Relaxed structures from a DFT study of an adatom of Se on free-standing monolayer 1T-HfSe2

They can include metastable forms and reference structures, such as a clean host or a free molecule. Learned potentials proposed many of the starting structures, and made any amorphous part.

A slab (Hf36Se73, charge +2), relaxed in r2SCAN+rVV10:
109
Lattice="22.5286 0 0 -11.2643 19.5103 0 0 0 19" pbc="T T F"
Se -1.884 7.604 7.249
Se 3.766 10.833 7.247
Se -3.767 10.86 7.224
Se -0.001 10.86 7.221
Se 9.382 14.036 7.249
Se -5.647 14.114 7.231
Se -1.884 14.125 7.221
Se 1.879 14.114 7.226
Se 5.633 14.066 7.24
Se 13.13 14.066 7.245
Se 7.519 17.258 7.227
Se 11.244 17.258 7.23
Se -0.001 17.378 7.248
Se 5.6 1.118 7.319
Se 9.38 1.117 7.309
Se 13.161 1.119 7.317
Se 7.495 4.338 7.339
Se 11.268 4.339 7.339
Se 3.789 4.386 7.279
Se 14.974 4.387 7.28
Se 1.891 7.594 7.275
Se 5.638 7.575 7.31
Se 9.382 7.563 7.326
Se 13.125 7.576 7.313
Se 16.872 7.594 7.279
Se 7.512 10.804 7.273
Se 11.251 10.804 7.275
Se 14.996 10.833 7.252
Se -7.531 17.37 7.26
Se -3.768 17.378 7.251
Se 3.765 17.37 7.255
Se 1.786 1.134 7.392
Se 16.975 1.135 7.39
Se -0.086 4.31 7.412
Se 18.847 4.311 7.414
Se 20.646 1.173 7.479
Hf 1.998 3.404 8.766
Hf 16.764 3.403 8.768
Hf -3.776 6.599 8.832
Hf 0.01 6.599 8.828
Hf -5.633 9.803 8.795
Hf -1.883 9.808 8.78
Hf 1.866 9.803 8.791
Hf 5.635 9.77 8.841
Hf 13.127 9.77 8.845
Hf -7.501 13.003 8.792
Hf -3.756 13.038 8.775
Hf -0.011 13.038 8.772
Hf 3.735 13.003 8.786
Hf 7.493 12.963 8.821
Hf 11.269 12.963 8.824
Hf 9.381 16.125 8.839
Hf 5.588 16.199 8.805
Hf 13.174 16.199 8.81
Hf -5.631 16.268 8.798
Hf -1.884 16.275 8.799
Hf 1.864 16.268 8.793
Hf 7.535 19.306 8.769
Hf 11.227 19.307 8.771
Hf -3.765 19.506 8.834
Hf -0.001 19.505 8.832
Hf 5.672 3.252 8.917
Hf 9.381 3.256 8.893
Hf 13.09 3.251 8.917
Hf 7.512 6.514 8.905
Hf 11.25 6.515 8.906
Hf 3.779 6.586 8.898
Hf 14.984 6.586 8.902
Hf 9.381 9.741 8.866
Hf -7.53 19.502 8.855
Hf 3.763 19.502 8.851
Hf -1.884 3.386 9.091
Se -1.882 11.959 10.337
Se 1.858 11.951 10.349
Se -0.005 15.189 10.348
Se 3.675 2.194 10.412
Se 7.497 2.153 10.447
Se 11.266 2.152 10.446
Se 15.087 2.192 10.412
Se 5.615 5.434 10.445
Se 13.147 5.432 10.446
Se 1.865 5.452 10.407
Se 16.897 5.451 10.41
Se -3.754 8.737 10.373
Se -0.01 8.737 10.371
Se 3.726 8.722 10.407
Se 7.493 8.691 10.428
Se 11.268 8.69 10.43
Se 15.036 8.721 10.411
Se 5.606 11.932 10.38
Se 9.38 11.92 10.392
Se 13.154 11.932 10.384
Se -5.623 11.95 10.354
Se 7.487 15.136 10.375
Se 11.273 15.136 10.378
Se -7.5 15.167 10.367
Se -3.76 15.189 10.351
Se 3.733 15.166 10.361
Se 9.38 18.325 10.395
Se -9.403 18.363 10.382
Se -5.65 18.424 10.39
Se -1.883 18.426 10.382
Se 1.884 18.423 10.386
Se 5.635 18.363 10.378
Se 9.381 5.418 10.456
Se -1.881 5.61 10.455
Se 0.109 1.944 10.565
Se 18.653 1.943 10.561
Se 20.645 2.398 11.779

A slab (Hf36Se73, charge +2), relaxed in r2SCAN+rVV10:
109
Lattice="22.5286 0 0 -11.2643 19.5103 0 0 0 19" pbc="T T F"
Se -3.761 10.852 7.233
Se 0.007 10.851 7.23
Se -5.641 14.105 7.236
Se -1.878 14.116 7.223
Se 1.888 14.106 7.231
Se 11.25 17.25 7.235
Se 7.527 17.251 7.235
Se -3.761 17.371 7.248
Se 0.008 17.371 7.247
Se 5.607 1.115 7.317
Se 9.388 1.114 7.306
Se 13.169 1.116 7.318
Se 7.502 4.338 7.344
Se 11.275 4.338 7.346
Se 3.796 4.384 7.285
Se 14.98 4.384 7.288
Se -1.877 7.599 7.26
Se 1.898 7.588 7.286
Se 5.646 7.572 7.324
Se 9.389 7.56 7.34
Se 13.131 7.572 7.326
Se 16.877 7.589 7.288
Se 3.774 10.825 7.26
Se 7.52 10.798 7.289
Se 11.257 10.799 7.291
Se 15.002 10.826 7.265
Se 9.389 14.029 7.262
Se 5.642 14.059 7.251
Se 13.135 14.058 7.255
Se -7.525 17.363 7.261
Se 3.773 17.365 7.259
Se 1.794 1.13 7.393
Se 16.982 1.131 7.393
Se -0.076 4.308 7.414
Se 18.851 4.308 7.415
Se 20.652 1.167 7.479
Hf 2.004 3.398 8.771
Hf 16.771 3.397 8.774
Hf -3.77 6.593 8.84
Hf 0.016 6.593 8.84
Hf -5.626 9.797 8.807
Hf -1.877 9.804 8.791
Hf 1.873 9.797 8.803
Hf -7.494 12.998 8.801
Hf -3.75 13.033 8.781
Hf -0.003 13.033 8.777
Hf 3.742 12.998 8.794
Hf 7.5 12.958 8.836
Hf 11.276 12.958 8.839
Hf 9.387 16.12 8.849
Hf -9.348 16.195 8.816
Hf 5.595 16.195 8.813
Hf -5.624 16.264 8.797
Hf -1.876 16.269 8.796
Hf 1.871 16.264 8.794
Hf 7.542 19.303 8.773
Hf 11.234 19.302 8.772
Hf -3.757 19.5 8.829
Hf 0.006 19.5 8.829
Hf 5.679 3.245 8.92
Hf 13.096 3.245 8.922
Hf 9.387 3.251 8.894
Hf 7.518 6.509 8.918
Hf 11.257 6.509 8.919
Hf 3.785 6.58 8.91
Hf 14.99 6.58 8.912
Hf 9.388 9.736 8.884
Hf 5.641 9.764 8.857
Hf 13.134 9.765 8.86
Hf -7.522 19.498 8.853
Hf 3.77 19.498 8.853
Hf -1.877 3.379 9.085
Se -1.875 11.955 10.344
Se 0.001 15.186 10.349
Se 7.505 2.144 10.447
Se 11.271 2.143 10.448
Se 3.686 2.186 10.413
Se 15.09 2.186 10.415
Se 1.871 5.443 10.416
Se 16.905 5.444 10.417
Se -3.747 8.73 10.383
Se -0.004 8.731 10.382
Se 3.732 8.715 10.42
Se 7.499 8.684 10.444
Se 11.275 8.684 10.446
Se 15.044 8.715 10.424
Se -5.614 11.946 10.363
Se 1.863 11.947 10.358
Se 5.611 11.929 10.393
Se 9.387 11.916 10.408
Se 13.163 11.929 10.398
Se 7.493 15.134 10.386
Se 11.282 15.135 10.387
Se -7.49 15.164 10.371
Se -3.752 15.187 10.352
Se 3.738 15.163 10.367
Se 9.388 18.325 10.399
Se -9.394 18.361 10.383
Se -5.642 18.419 10.387
Se -1.876 18.421 10.378
Se 1.889 18.418 10.386
Se 5.642 18.36 10.382
Se 5.621 5.425 10.454
Se 9.387 5.408 10.466
Se 13.154 5.425 10.456
Se -1.877 5.599 10.461
Se 0.118 1.939 10.561
Se 18.661 1.941 10.564
Se 20.656 2.397 11.777

A slab (Hf36Se73, charge +2), relaxed in r2SCAN+rVV10:
109
Lattice="22.5286 0 0 -11.2643 19.5103 0 0 0 19" pbc="T T F"
Se 9.387 1.104 7.246
Se 16.827 1.144 7.248
Se 18.688 4.368 7.247
Se 16.87 7.596 7.25
Se -3.743 10.824 7.234
Se 15.003 10.831 7.246
Se -5.621 14.08 7.221
Se -1.852 14.077 7.226
Se -7.503 17.34 7.249
Se -3.739 17.34 7.221
Se 0.021 17.342 7.235
Se 5.639 1.1 7.271
Se 13.122 1.104 7.25
Se 3.807 4.351 7.278
Se 7.499 4.355 7.302
Se 11.237 4.362 7.269
Se 14.972 4.364 7.259
Se -1.869 7.564 7.27
Se 1.884 7.555 7.324
Se 5.619 7.585 7.333
Se 9.36 7.604 7.314
Se 13.106 7.6 7.269
Se 0.02 10.821 7.259
Se 3.773 10.83 7.313
Se 11.243 10.841 7.302
Se 7.506 10.854 7.334
Se 9.401 14.04 7.279
Se 1.904 14.085 7.26
Se 5.665 14.104 7.326
Se 13.132 14.078 7.272
Se 3.781 17.348 7.272
Se 1.807 1.034 7.415
Se -0.01 4.244 7.399
Se 7.585 17.399 7.401
Se 11.273 17.43 7.416
Se 20.72 1.045 7.497
Hf 14.943 0.002 8.823
Hf 18.607 0.132 8.791
Hf 2.062 3.29 8.769
Hf 9.397 3.257 8.835
Hf 13.092 3.27 8.826
Hf 20.455 3.332 8.79
Hf 14.98 6.539 8.826
Hf -3.793 6.57 8.822
Hf 13.143 9.746 8.835
Hf -5.635 9.774 8.792
Hf -1.872 9.761 8.806
Hf 1.864 9.759 8.841
Hf -7.473 12.992 8.788
Hf -3.732 13 8.776
Hf 0.007 13.004 8.808
Hf 3.746 13.018 8.842
Hf 9.447 16.081 8.772
Hf -9.319 16.202 8.83
Hf -5.592 16.236 8.778
Hf -1.859 16.244 8.777
Hf 1.876 16.252 8.807
Hf -7.425 19.481 8.83
Hf -3.723 19.488 8.788
Hf -0.016 19.505 8.793
Hf 5.71 3.241 8.891
Hf 16.776 3.323 8.858
Hf -0.021 6.5 8.864
Hf 3.771 6.547 8.915
Hf 7.516 6.509 8.893
Hf 11.246 6.516 8.856
Hf 9.386 9.748 8.893
Hf 5.629 9.758 8.891
Hf 11.314 12.946 8.892
Hf 7.481 12.972 8.917
Hf 5.626 16.28 8.866
Hf -11.154 19.448 9.093
Se -3.733 15.163 10.339
Se 7.535 2.13 10.401
Se 3.777 2.153 10.406
Se 11.252 2.154 10.382
Se 14.966 2.18 10.39
Se 18.681 2.223 10.413
Se 1.86 5.347 10.417
Se 5.636 5.407 10.438
Se 9.391 5.408 10.419
Se 13.128 5.429 10.391
Se -1.942 5.45 10.395
Se 16.861 5.461 10.389
Se -3.763 8.697 10.374
Se -0.015 8.668 10.398
Se 3.735 8.676 10.448
Se 7.505 8.675 10.447
Se 11.278 8.675 10.419
Se 15.026 8.691 10.381
Se -5.611 11.929 10.352
Se -1.874 11.923 10.358
Se 1.871 11.928 10.391
Se 5.619 11.939 10.449
Se 9.401 11.927 10.439
Se 13.189 11.921 10.401
Se -7.456 15.15 10.369
Se 0.003 15.174 10.358
Se 3.751 15.19 10.399
Se 7.564 15.228 10.419
Se 11.29 15.165 10.407
Se -5.583 18.394 10.369
Se -1.871 18.407 10.352
Se 1.852 18.423 10.375
Se 5.575 18.469 10.397
Se -9.225 18.334 10.456
Se -0.133 2.389 10.578
Se 9.131 18.435 10.579
Se 21.798 0.424 11.779

A slab (Hf36Se73, charge +2, net moment 2 μB), relaxed in r2SCAN+rVV10:
109
Lattice="22.5286 0 0 -11.2643 19.5103 0 0 0 19" pbc="T T F"
Se 5.608 1.099 7.245
Se 9.384 1.1 7.212
Se 13.164 1.104 7.237
Se 7.497 4.344 7.239
Se 11.271 4.35 7.238
Se 9.386 7.588 7.242
Se -3.753 10.834 7.23
Se -0.007 10.829 7.22
Se 3.756 10.829 7.216
Se 7.514 10.833 7.23
Se 11.264 10.839 7.24
Se 15.017 10.839 7.24
Se -5.639 14.098 7.211
Se -1.882 14.095 7.191
Se 1.879 14.092 7.191
Se 5.642 14.08 7.214
Se 13.136 14.097 7.242
Se -7.525 17.363 7.242
Se -3.764 17.355 7.199
Se 0.003 17.355 7.188
Se 3.771 17.36 7.22
Se 1.831 1.11 7.339
Se 3.735 4.347 7.287
Se 15.01 4.387 7.261
Se -1.881 7.564 7.304
Se 1.862 7.569 7.282
Se 5.619 7.578 7.25
Se 13.15 7.593 7.264
Se 16.909 7.578 7.299
Se 9.394 14.099 7.256
Se 7.538 17.311 7.263
Se 11.251 17.354 7.302
Se 16.967 1.128 7.377
Se -0.111 4.278 7.512
Se 18.878 4.276 7.52
Se 20.635 1.213 7.564
Hf -0.001 13.02 8.75
Hf -1.879 16.265 8.745
Hf 1.868 16.262 8.745
Hf 3.768 0.003 8.827
Hf 7.514 0.002 8.766
Hf 5.644 3.256 8.822
Hf 9.372 3.258 8.783
Hf 13.087 3.258 8.818
Hf 16.777 3.377 8.808
Hf 7.511 6.513 8.806
Hf 11.253 6.519 8.815
Hf -5.626 9.784 8.802
Hf -1.873 9.779 8.807
Hf 1.873 9.768 8.787
Hf 5.633 9.761 8.789
Hf 9.383 9.755 8.802
Hf 13.134 9.776 8.807
Hf -7.5 13.013 8.781
Hf -3.751 13.022 8.763
Hf 3.742 12.993 8.756
Hf 7.506 12.987 8.795
Hf 11.273 12.992 8.804
Hf -9.362 16.246 8.811
Hf 5.596 16.208 8.787
Hf -5.624 16.265 8.768
Hf 7.519 19.346 8.834
Hf -0.001 19.507 8.755
Hf 3.75 19.508 8.811
Hf 1.919 3.302 8.867
Hf 0.015 6.539 8.894
Hf 3.769 6.535 8.854
Hf -3.76 6.553 8.902
Hf 14.992 6.571 8.873
Hf 9.407 16.192 8.876
Hf 11.28 19.446 8.891
Hf -1.882 3.295 9.307
Se 11.252 2.157 10.349
Se 5.617 11.929 10.34
Se -5.621 11.957 10.346
Se -1.872 11.963 10.333
Se 1.873 11.953 10.328
Se -3.742 15.19 10.32
Se -0.002 15.187 10.307
Se 3.728 15.165 10.329
Se -5.606 18.422 10.347
Se -1.872 18.427 10.316
Se 1.858 18.416 10.331
Se 3.8 2.164 10.404
Se 7.526 2.16 10.352
Se 14.987 2.175 10.38
Se 5.651 5.426 10.379
Se 9.383 5.417 10.358
Se 13.117 5.425 10.379
Se 1.915 5.456 10.441
Se 16.855 5.452 10.443
Se -3.761 8.749 10.403
Se 3.757 8.709 10.369
Se 7.506 8.681 10.358
Se 11.26 8.684 10.366
Se 15.017 8.719 10.391
Se 0.015 8.75 10.394
Se 9.384 11.92 10.358
Se 13.153 11.936 10.362
Se 7.483 15.146 10.369
Se -7.483 15.176 10.352
Se 11.29 15.15 10.391
Se 5.584 18.35 10.379
Se -9.338 18.383 10.411
Se 9.381 18.376 10.449
Se -1.868 5.653 10.545
Se 0.259 2.043 10.589
Se 18.383 1.932 10.659
Se 20.335 2.511 11.812

A slab (Hf36Se73), relaxed in r2SCAN+rVV10:
109
Lattice="22.5286 0 0 -11.2643 19.5103 0 0 0 19" pbc="T T F"
Se 5.622 1.068 7.479
Se 9.398 1.068 7.479
Se 3.77 4.345 7.499
Se 7.51 4.346 7.461
Se 11.251 4.345 7.5
Se 5.627 7.611 7.49
Se 9.394 7.611 7.49
Se -0.014 10.821 7.542
Se 15.035 10.821 7.542
Se 3.749 10.861 7.528
Se 7.51 10.882 7.525
Se 11.271 10.861 7.528
Se -5.633 14.066 7.512
Se -1.875 14.066 7.512
Se -7.533 17.321 7.531
Se -3.754 17.316 7.484
Se 0.025 17.322 7.532
Se 1.828 1.057 7.597
Se 13.192 1.057 7.597
Se -1.91 7.523 7.65
Se 1.852 7.583 7.552
Se 13.169 7.583 7.553
Se -3.754 10.799 7.553
Se 1.887 14.104 7.551
Se 5.64 14.149 7.607
Se 9.38 14.149 7.607
Se 13.133 14.104 7.551
Se 0.012 4.325 7.659
Se 15.009 4.324 7.661
Se 16.931 7.523 7.65
Se 3.789 17.379 7.664
Se 11.232 17.379 7.664
Se 7.51 17.553 7.906
Se 17.018 1.075 7.965
Se 20.531 1.074 7.965
Se 18.774 4.19 7.963
Hf 5.66 3.25 9.026
Hf 9.362 3.25 9.026
Hf 7.51 6.518 9.03
Hf -3.755 19.494 9.019
Hf 1.973 3.257 9.102
Hf 13.049 3.256 9.103
Hf 3.779 6.524 9.071
Hf 11.241 6.524 9.071
Hf -1.878 9.749 9.124
Hf 16.898 9.749 9.125
Hf 1.896 9.779 9.085
Hf 5.637 9.773 9.064
Hf 9.384 9.774 9.063
Hf 13.125 9.778 9.085
Hf -3.755 13 9.078
Hf 0.001 12.999 9.086
Hf 3.767 13.031 9.116
Hf 7.51 13.019 9.131
Hf 11.254 13.031 9.116
Hf 15.019 13 9.086
Hf -5.632 16.245 9.054
Hf -1.877 16.245 9.054
Hf 1.879 16.24 9.145
Hf 13.141 16.241 9.145
Hf -7.489 19.492 9.07
Hf -0.022 19.492 9.07
Hf 0.04 6.55 9.196
Hf 14.981 6.548 9.197
Hf 5.668 16.286 9.24
Hf 9.352 16.286 9.24
Hf -1.682 3.295 9.337
Hf 16.705 3.293 9.34
Hf 18.774 6.494 9.308
Hf -11.228 19.478 9.273
Hf 3.716 19.477 9.273
Hf 18.773 0.195 9.854
Se 3.847 2.155 10.63
Se 7.51 2.152 10.585
Se 11.172 2.155 10.63
Se 5.661 5.415 10.595
Se 9.36 5.415 10.595
Se 3.776 8.678 10.63
Se 7.51 8.665 10.607
Se 11.244 8.678 10.63
Se -7.471 15.158 10.65
Se -3.754 15.169 10.619
Se -5.6 18.413 10.609
Se -1.908 18.413 10.609
Se 1.96 5.433 10.67
Se 13.061 5.433 10.671
Se -3.754 8.732 10.741
Se 0.028 8.716 10.695
Se 14.993 8.716 10.695
Se -5.629 11.933 10.651
Se -1.879 11.933 10.651
Se 1.868 11.917 10.652
Se 5.629 11.903 10.66
Se 9.392 11.903 10.66
Se 13.153 11.917 10.651
Se 3.704 15.128 10.721
Se 11.316 15.128 10.721
Se -0.038 15.158 10.65
Se -9.281 18.393 10.722
Se 1.773 18.393 10.723
Se 0.285 2.157 10.812
Se 14.734 2.156 10.814
Se -1.799 5.51 10.833
Se 16.821 5.511 10.834
Se 7.51 15.12 10.774
Se 5.477 18.296 10.94
Se 9.544 18.296 10.939
Se 17.591 2.025 11.539
Se 19.954 2.027 11.537

A slab (Hf36Se73), relaxed in r2SCAN+rVV10:
109
Lattice="22.5286 0 0 -11.2643 19.5103 0 0 0 19" pbc="T T F"
Se 9.386 1.102 7.101
Se 13.151 1.087 7.082
Se 16.925 1.073 7.141
Se 11.253 4.348 7.102
Se 15.029 4.332 7.092
Se 18.798 4.319 7.142
Se -1.858 7.569 7.112
Se 1.875 7.57 7.148
Se 9.373 7.598 7.135
Se 13.128 7.594 7.104
Se 16.9 7.581 7.085
Se -3.753 10.836 7.076
Se 0.009 10.831 7.088
Se 3.759 10.838 7.119
Se 15.005 10.832 7.105
Se -5.653 14.112 7.12
Se -1.88 14.092 7.071
Se 1.89 14.088 7.087
Se 5.647 14.103 7.148
Se 0.004 17.343 7.073
Se 3.782 17.336 7.11
Se -3.783 17.351 7.118
Se 5.647 1.141 7.168
Se 0.025 4.303 7.218
Se 3.724 4.309 7.241
Se 7.482 4.345 7.162
Se 5.622 7.583 7.157
Se 7.51 10.852 7.158
Se 11.245 10.86 7.164
Se 9.396 14.132 7.242
Se 13.101 14.051 7.171
Se 7.552 17.339 7.217
Se -7.588 17.388 7.324
Se 20.809 0.994 7.447
Se 1.756 1.005 7.513
Se 11.273 17.489 7.514
Hf 11.286 0.003 8.629
Hf 13.147 3.251 8.639
Hf 15.023 6.501 8.641
Hf -5.622 9.736 8.633
Hf -1.879 9.755 8.643
Hf -3.748 13.005 8.63
Hf 0.002 13.007 8.631
Hf -1.872 16.256 8.628
Hf 1.877 16.262 8.64
Hf 7.564 -0.002 8.689
Hf 15.03 0 8.66
Hf 3.883 0.131 8.749
Hf 9.402 3.259 8.679
Hf 16.892 3.256 8.682
Hf -3.747 6.495 8.662
Hf -0.017 6.504 8.725
Hf 3.735 6.518 8.723
Hf 7.514 6.522 8.707
Hf 11.271 6.5 8.674
Hf 9.374 9.744 8.708
Hf 13.144 9.74 8.682
Hf 1.87 9.759 8.672
Hf 5.619 9.764 8.69
Hf -7.48 12.962 8.692
Hf 3.749 13.013 8.671
Hf 7.488 13.018 8.724
Hf -5.626 16.255 8.73
Hf 5.623 16.275 8.724
Hf 18.779 0.021 8.757
Hf 20.638 3.238 8.758
Hf 5.659 3.312 8.789
Hf 11.226 12.956 8.792
Hf 13.092 16.083 8.752
Hf 1.86 3.269 8.859
Hf 9.362 16.268 8.86
Hf -11.212 19.481 9.44
Se 11.282 2.161 10.206
Se 14.997 2.173 10.215
Se 9.402 5.422 10.24
Se 13.15 5.415 10.207
Se 16.882 5.437 10.216
Se -3.758 8.688 10.202
Se -0.014 8.707 10.233
Se 11.27 8.658 10.242
Se 15.034 8.66 10.209
Se -5.598 11.897 10.21
Se -1.876 11.929 10.19
Se 1.858 11.936 10.215
Se -3.715 15.154 10.217
Se -0.003 15.173 10.188
Se 3.717 15.172 10.232
Se -1.837 18.412 10.207
Se 1.862 18.423 10.199
Se 7.559 2.168 10.261
Se 18.712 2.204 10.303
Se -1.915 5.488 10.277
Se 1.876 5.499 10.33
Se 5.642 5.462 10.302
Se 3.742 8.702 10.256
Se 7.499 8.678 10.265
Se 5.6 11.921 10.256
Se 9.355 11.895 10.304
Se 13.167 11.882 10.265
Se -7.449 15.076 10.282
Se 7.44 15.138 10.331
Se -5.515 18.426 10.28
Se 5.555 18.427 10.275
Se 3.806 2.191 10.388
Se 11.27 15.121 10.39
Se -0.066 2.437 10.488
Se -8.938 18.17 10.46
Se 9.12 18.351 10.487
Se -10.49 19.061 11.929

A slab (Hf36Se73, charge +1, net moment 1 μB), relaxed in r2SCAN+rVV10:
109
Lattice="22.5286 0 0 -11.2643 19.5103 0 0 0 19" pbc="T T F"
Se -1.875 7.566 7.24
Se 16.878 7.587 7.24
Se -3.757 10.838 7.213
Se 0.007 10.832 7.207
Se 3.769 10.835 7.232
Se 15.008 10.845 7.238
Se -5.639 14.102 7.239
Se -1.873 14.093 7.211
Se 1.891 14.095 7.218
Se -3.761 17.345 7.247
Se 0.008 17.346 7.23
Se 5.619 1.082 7.31
Se 9.386 1.089 7.257
Se 13.148 1.091 7.263
Se 16.906 1.097 7.321
Se 3.801 4.324 7.275
Se 7.509 4.33 7.281
Se 11.264 4.339 7.261
Se 15.022 4.329 7.281
Se 18.728 4.332 7.286
Se 1.882 7.559 7.254
Se 5.639 7.578 7.258
Se 9.386 7.589 7.264
Se 13.133 7.587 7.254
Se 7.52 10.847 7.259
Se 11.262 10.854 7.27
Se 5.656 14.106 7.263
Se 9.403 14.099 7.3
Se 13.133 14.113 7.296
Se -7.526 17.356 7.313
Se 3.777 17.35 7.26
Se -0.002 4.256 7.392
Se 7.552 17.373 7.351
Se 1.777 1.027 7.521
Se 11.269 17.467 7.517
Se 20.761 1.041 7.573
Hf 2.043 3.292 8.815
Hf 9.406 3.251 8.824
Hf 13.12 3.254 8.828
Hf -0.004 6.513 8.827
Hf 7.525 6.509 8.833
Hf 11.263 6.511 8.825
Hf 15.001 6.521 8.821
Hf -3.783 6.564 8.812
Hf 3.782 6.551 8.836
Hf -5.64 9.775 8.779
Hf -1.873 9.766 8.765
Hf 1.872 9.762 8.771
Hf 5.642 9.767 8.803
Hf 9.391 9.752 8.825
Hf 13.143 9.755 8.809
Hf -7.497 13.006 8.807
Hf -3.746 13.005 8.771
Hf 0.003 13.008 8.764
Hf 3.751 13.006 8.783
Hf 7.503 12.996 8.84
Hf -5.616 16.245 8.822
Hf 5.626 16.249 8.842
Hf -1.869 16.25 8.781
Hf 1.877 16.251 8.787
Hf -3.734 19.491 8.816
Hf -0.001 19.501 8.797
Hf 3.728 19.495 8.832
Hf 18.705 0.023 8.9
Hf 5.701 3.244 8.886
Hf 16.824 3.273 8.901
Hf 20.501 3.329 8.852
Hf 11.282 12.982 8.869
Hf -9.364 16.228 8.902
Hf 9.407 16.195 8.869
Hf -7.464 19.491 8.904
Hf -11.225 19.491 9.294
Se -3.752 8.707 10.349
Se -0.001 8.695 10.346
Se -5.609 11.919 10.347
Se -1.868 11.922 10.325
Se 1.873 11.921 10.331
Se -3.727 15.156 10.349
Se 0.004 15.16 10.336
Se 7.545 2.149 10.404
Se 11.264 2.154 10.379
Se 14.982 2.16 10.411
Se 1.895 5.445 10.392
Se 5.644 5.439 10.393
Se 9.394 5.419 10.383
Se 13.135 5.426 10.379
Se -1.922 5.504 10.396
Se 16.882 5.46 10.391
Se 3.747 8.691 10.366
Se 7.506 8.679 10.376
Se 11.27 8.675 10.376
Se 15.028 8.687 10.362
Se 5.614 11.918 10.369
Se 9.381 11.909 10.394
Se 13.169 11.908 10.385
Se -7.455 15.131 10.407
Se 7.484 15.146 10.416
Se 11.273 15.131 10.448
Se 3.736 15.159 10.362
Se -5.569 18.399 10.413
Se -1.859 18.405 10.36
Se 1.859 18.406 10.368
Se 5.568 18.41 10.425
Se 3.797 2.188 10.45
Se 18.734 2.198 10.466
Se -9.198 18.31 10.548
Se 9.145 18.263 10.595
Se -0.005 2.633 10.666
Se 22.026 0.637 11.793

A slab (Hf36Se73, charge +1, net moment 1 μB), relaxed in r2SCAN+rVV10:
109
Lattice="22.5286 0 0 -11.2643 19.5103 0 0 0 19" pbc="T T F"
Se 5.628 1.065 7.478
Se 9.396 1.066 7.483
Se 3.774 4.346 7.489
Se 7.512 4.347 7.457
Se 11.248 4.345 7.498
Se 1.851 7.585 7.545
Se 5.629 7.614 7.484
Se 9.394 7.614 7.488
Se -0.019 10.823 7.546
Se 15.039 10.822 7.549
Se 3.748 10.861 7.526
Se 7.511 10.884 7.525
Se 11.273 10.859 7.528
Se -5.63 14.066 7.525
Se -1.878 14.068 7.526
Se -7.526 17.318 7.533
Se -3.753 17.314 7.495
Se 0.02 17.32 7.538
Se 1.832 1.053 7.589
Se 13.189 1.054 7.598
Se 13.169 7.583 7.552
Se -3.755 10.803 7.565
Se 1.882 14.104 7.554
Se 5.64 14.149 7.606
Se 9.381 14.148 7.606
Se 13.139 14.101 7.553
Se 0.008 4.322 7.652
Se 15.01 4.322 7.662
Se -1.915 7.527 7.651
Se 16.933 7.527 7.655
Se 3.787 17.38 7.665
Se 11.233 17.376 7.659
Se 7.51 17.554 7.908
Se 17.019 1.075 7.965
Se 20.529 1.074 7.958
Se 18.772 4.19 7.964
Hf 5.659 3.25 9.019
Hf 9.361 3.25 9.025
Hf 7.51 6.518 9.026
Hf -3.754 19.494 9.028
Hf 1.973 3.256 9.09
Hf 13.047 3.256 9.103
Hf 3.78 6.522 9.061
Hf 11.239 6.522 9.069
Hf -1.877 9.746 9.135
Hf 16.899 9.746 9.137
Hf 1.895 9.776 9.083
Hf 5.637 9.772 9.062
Hf 9.383 9.772 9.065
Hf 13.126 9.776 9.088
Hf -3.754 12.997 9.095
Hf 0.002 12.997 9.095
Hf 3.766 13.029 9.113
Hf 7.509 13.018 9.132
Hf 11.255 13.028 9.114
Hf 15.02 12.997 9.095
Hf -5.63 16.244 9.067
Hf -1.878 16.243 9.069
Hf 1.879 16.24 9.148
Hf 13.143 16.239 9.143
Hf -7.487 19.493 9.066
Hf -0.022 19.492 9.075
Hf 0.04 6.545 9.187
Hf 14.979 6.546 9.196
Hf 5.665 16.286 9.242
Hf 9.355 16.283 9.241
Hf -1.683 3.291 9.337
Hf 16.704 3.295 9.344
Hf 18.776 6.49 9.314
Hf -11.226 19.477 9.268
Hf 3.718 19.479 9.277
Hf 18.775 0.189 9.853
Se 3.847 2.156 10.625
Se 7.508 2.156 10.589
Se 11.171 2.156 10.634
Se 5.659 5.415 10.591
Se 9.358 5.416 10.596
Se 3.776 8.674 10.627
Se 7.509 8.663 10.608
Se 11.243 8.676 10.632
Se -3.754 15.168 10.637
Se -5.604 18.415 10.618
Se -1.907 18.414 10.621
Se 1.962 5.43 10.663
Se 13.058 5.431 10.672
Se 0.032 8.707 10.696
Se 14.99 8.71 10.702
Se -5.631 11.93 10.666
Se -1.877 11.929 10.665
Se 1.87 11.911 10.655
Se 5.627 11.902 10.661
Se 9.392 11.903 10.662
Se 13.15 11.913 10.657
Se 3.704 15.123 10.722
Se 11.318 15.124 10.72
Se -7.474 15.158 10.66
Se -0.034 15.156 10.662
Se -9.28 18.393 10.72
Se 1.772 18.392 10.727
Se 0.29 2.156 10.803
Se 14.731 2.156 10.813
Se -1.795 5.507 10.833
Se 16.818 5.507 10.838
Se -3.753 8.727 10.752
Se 7.511 15.12 10.775
Se 5.475 18.293 10.942
Se 9.548 18.294 10.938
Se 17.598 2.02 11.543
Se 19.955 2.021 11.54
